Relaxed structures from a DFT study of the aqueous cleavage of the Ge-Ge bond of Ge(GeH3)(OH)2-GeH3 (a cluster model of germanium) by F⁻; 3 further explicit waters

They can include metastable forms and fragments. Learned potentials proposed many of the starting structures.

The reactants' complex (1 F, 3 Ge, 14 H and 5 O atoms, charge -1, singlet), relaxed in B3LYP-D4 in a continuum of water:
23
pbc="F F F"
O -0.285 -1.753 -0.657
Ge -0.172 -0.867 0.929
O -1.235 0.611 0.758
Ge 2.137 -0.134 1.287
Ge -1.285 -2.3 2.557
F -0.341 1.792 -2.762
O -2.573 0.765 -1.762
O 1.131 -0.304 -2.528
O 0.179 2.672 -0.394
H 0.221 -1.268 -1.358
H 0.017 2.375 -1.338
H 2.222 0.739 2.554
H 3.05 -1.364 1.464
H 2.63 0.687 0.078
H -1.254 -1.623 3.939
H -2.749 -2.533 2.137
H -0.557 -3.655 2.642
H -1.774 1.151 -2.203
H -2.257 0.608 -0.848
H 1.907 -0.014 -2.025
H 0.577 0.525 -2.644
H 1.122 2.511 -0.24
H -0.712 1.38 0.413

The products' complex (1 F, 3 Ge, 14 H and 5 O atoms, charge -1, singlet), relaxed in B3LYP-D4 in a continuum of water:
23
pbc="F F F"
O 0.565 -1.094 -1.777
Ge -0.606 0.275 -1.676
O -1.593 0.245 -0.258
Ge 0.492 2.341 -2.352
Ge 1.728 -0.035 1.873
F -1.735 -0.143 -3.057
O -1.384 2.365 1.301
O -1.675 -1.767 1.365
O -0.167 -3.308 -0.272
H 0.287 -1.884 -1.25
H -1.638 -0.97 0.731
H 1.248 2.107 -3.671
H 1.475 2.774 -1.253
H -0.583 3.423 -2.549
H 0.441 0.181 2.69
H 2.947 0.253 2.77
H 1.74 0.92 0.671
H -0.643 2.158 1.889
H -1.452 1.561 0.699
H -1.152 -1.493 2.134
H -0.706 -2.817 0.404
H 0.623 -3.602 0.205
H 1.789 -1.49 1.384

An intermediate (1 F, 3 Ge, 14 H and 5 O atoms, charge -1, singlet), relaxed in B3LYP-D4 in a continuum of water:
23
pbc="F F F"
O 1.88 0.328 -0.693
Ge 1.466 -1.273 0.012
O 1.666 -1.11 1.78
Ge -0.534 -2.407 -0.8
Ge -0.721 1.221 -2.575
F 2.96 -2.196 -0.357
O -0.885 -0.653 2.651
O -1.229 1.613 1.176
O 1.428 2.389 1.08
H 1.186 0.603 -1.368
H 0.773 -0.967 2.192
H -0.325 -2.709 -2.288
H -1.71 -1.453 -0.57
H -0.68 -3.693 0.026
H -1.04 2.557 -3.397
H -1.92 1.443 -1.525
H -1.584 0.267 -3.525
H -1.441 -1.363 2.297
H -1.088 0.139 2.087
H -1.456 1.483 0.236
H -0.298 1.945 1.159
H 1.86 2.186 1.924
H 1.693 1.653 0.477

A reactant or product on its own (3 Ge, 8 H and 2 O atoms, singlet), relaxed in B3LYP-D4 in a continuum of water:
13
pbc="F F F"
O -1.349 -1.133 1.211
Ge -0.415 0.057 0.174
O -1.645 1.314 -0.341
Ge 1.05 1.229 1.732
Ge 0.429 -1.097 -1.813
H -1.805 -1.797 0.67
H -2.152 1.022 -1.116
H 0.211 1.858 2.86
H 2.054 0.228 2.332
H 1.812 2.333 0.977
H 1.154 -0.086 -2.721
H 1.41 -2.206 -1.389
H -0.755 -1.722 -2.577

A reactant or product on its own (1 F, 2 Ge, 5 H and 2 O atoms, singlet), relaxed in B3LYP-D4 in a continuum of water:
10
pbc="F F F"
O 2.155 -0.549 -0.336
Ge 0.568 0.272 -0.452
O 1.123 1.946 -0.14
F 0.246 0.279 -2.225
Ge -1.378 -0.63 0.718
H 2.073 -1.516 -0.297
H 0.387 2.571 -0.043
H -1.599 -2.041 0.162
H -1.027 -0.641 2.21
H -2.547 0.309 0.402
